Relaxed structures: Ag3TaSe2Te2

One point defect at a time was put into Ag3TaSe2Te2: Ag vacancy (site 1 of 2); Te vacancy; Ta vacancy. The perfect cell has 32 atoms. Its lattice was held, and the atoms relaxed.

A neutral Ag vacancy (site 1 of 2) in Ag3TaSe2Te2 (Cmm2), 32-atom cell, relaxed in r2SCAN:
{"group": "Fmm2", "cell": {"a": 17.381, "b": 18.466, "c": 12.648}, "sites": [["Ag", "4a", 0, 0, 0.9982], ["Ag", "8b", 0.25, 0.25, 0.4992], ["Ag", "16e", 0.1204, 0.1263, 0.7502], ["Ag", "16e", 0.1265, 0.1211, 0.2556], ["Se", "8c", 0, 0.1021, 0.6293], ["Se", "8c", 0, 0.1086, 0.1372], ["Se", "16e", 0.249, 0.1421, 0.6385], ["Ta", "4a", 0, 0, 0.2487], ["Ta", "4a", 0, 0, 0.7477], ["Ta", "8b", 0.25, 0.25, 0.2501], ["Te", "8d", 0.1179, 0, 0.3817], ["Te", "8d", 0.1281, 0, 0.8703], ["Te", "16e", 0.1223, 0.2489, 0.3714]]}

A neutral Ag vacancy (site 1 of 2) in Ag3TaSe2Te2 (Cmm2), 32-atom cell, relaxed in PBEsol:
{"group": "Fmm2", "cell": {"a": 17.024, "b": 18.084, "c": 12.4}, "sites": [["Ag", "4a", 0, 0, 0.9992], ["Ag", "8b", 0.25, 0.25, 0.0005], ["Ag", "16e", 0.1206, 0.1262, 0.7494], ["Ag", "16e", 0.1262, 0.1215, 0.2559], ["Se", "8c", 0, 0.1033, 0.6255], ["Se", "8c", 0, 0.1112, 0.1347], ["Se", "16e", 0.2492, 0.1396, 0.6363], ["Ta", "4a", 0, 0, 0.248], ["Ta", "4a", 0, 0, 0.7482], ["Ta", "8b", 0.25, 0.25, 0.2502], ["Te", "8d", 0.1189, 0, 0.3851], ["Te", "8d", 0.1306, 0, 0.8725], ["Te", "16e", 0.1199, 0.2492, 0.3738]]}

A neutral Te vacancy in Ag3TaSe2Te2 (Cmm2), 32-atom cell, relaxed in r2SCAN:
31
Lattice="-8.6903 0 6.3239 8.6903 0 6.3239 0 9.2331 6.3239" pbc="T T T"
Ag 0.043 0 0.097
Te 2.257 0 1.725
Te -2.153 0 1.765
Ta 0.067 0 3.297
Ag -2.109 2.306 3.312
Se 0.095 1.923 4.791
Ag 0.673 0 6.913
Te -2.138 0 7.873
Te 2.067 4.335 7.944
Te 6.52 4.513 7.895
Te -2.171 4.72 7.895
Ag 2.153 1.496 8.966
Ag -2.179 2.388 9.385
Ag -6.635 2.483 9.397
Ta 4.297 4.477 9.43
Ta -4.393 4.756 9.43
Ag 2.055 6.75 9.397
Ta -0.191 0 9.64
Ag -2.109 6.927 9.636
Se 4.202 2.471 10.806
Se -4.404 2.759 10.823
Se 4.286 6.475 10.823
Se -4.488 6.762 10.806
Se 0.029 2.009 10.911
Se 0.095 7.31 11.115
Ag 4.244 4.486 12.62
Ag -4.446 4.747 12.62
Te 2.067 4.898 14.268
Ag 2.153 7.737 15.29
Ag -2.179 6.845 15.709
Se 0.029 7.224 17.235

A neutral Te vacancy in Ag3TaSe2Te2 (Cmm2), 32-atom cell, relaxed in PBEsol:
31
Lattice="-8.5118 0 6.1999 8.5118 0 6.1999 0 9.042 6.1999" pbc="T T T"
Ag 0.048 0 0.075
Te -2.141 0 1.694
Te 2.255 0 1.659
Ta 0.069 0 3.229
Ag -2.067 2.254 3.241
Se 0.092 1.923 4.729
Ag 0.62 0 6.734
Te -2.138 0 7.689
Te 6.428 4.422 7.713
Te -2.084 4.62 7.713
Te 1.985 4.253 7.764
Ag 2.113 1.524 8.82
Ag -2.137 2.338 9.209
Ag -6.487 2.421 9.225
Ta 4.211 4.39 9.246
Ta -4.301 4.652 9.246
Ag 2.024 6.621 9.225
Ta -0.183 0 9.441
Ag -2.067 6.789 9.441
Se 4.111 2.375 10.618
Se -4.308 2.655 10.646
Se 4.204 6.387 10.646
Se -4.401 6.667 10.618
Se 0.037 2.012 10.716
Se 0.092 7.119 10.929
Ag 4.16 4.395 12.356
Ag -4.352 4.647 12.356
Te 1.985 4.789 13.964
Ag 2.113 7.518 15.02
Ag -2.137 6.704 15.409
Se 0.037 7.03 16.916

A neutral Ta vacancy in Ag3TaSe2Te2 (Cmm2), 32-atom cell, spin-polarized, relaxed in r2SCAN:
{"group": "Fmm2", "cell": {"a": 17.381, "b": 18.466, "c": 12.648}, "sites": [["Ag", "4a", 0, 0, 0.0174], ["Ag", "4a", 0, 0, 0.4951], ["Ag", "8b", 0.25, 0.25, 0], ["Ag", "16e", 0.1169, 0.1216, 0.2454], ["Ag", "16e", 0.1252, 0.1249, 0.7573], ["Se", "8c", 0, 0.1068, 0.6398], ["Se", "8c", 0, 0.1158, 0.1256], ["Se", "16e", 0.2491, 0.142, 0.1404], ["Ta", "4a", 0, 0, 0.7534], ["Ta", "8b", 0.25, 0.25, 0.2515], ["Te", "8d", 0.1205, 0, 0.3632], ["Te", "8d", 0.1259, 0, 0.8784], ["Te", "16e", 0.122, 0.2473, 0.372]]}

A neutral Ta vacancy in Ag3TaSe2Te2 (Cmm2), 32-atom cell, spin-polarized, relaxed in PBEsol:
{"group": "Fmm2", "cell": {"a": 17.024, "b": 18.084, "c": 12.4}, "sites": [["Ag", "4a", 0, 0, 0.0141], ["Ag", "4a", 0, 0, 0.4978], ["Ag", "8b", 0.25, 0.25, 0.001], ["Ag", "16e", 0.1186, 0.1232, 0.2455], ["Ag", "16e", 0.1251, 0.1249, 0.7567], ["Se", "8c", 0, 0.1093, 0.6373], ["Se", "8c", 0, 0.1161, 0.1257], ["Se", "16e", 0.2494, 0.1396, 0.1377], ["Ta", "4a", 0, 0, 0.7533], ["Ta", "8b", 0.25, 0.25, 0.2516], ["Te", "8d", 0.1221, 0, 0.364], ["Te", "8d", 0.129, 0, 0.8804], ["Te", "16e", 0.1194, 0.2476, 0.3745]]}
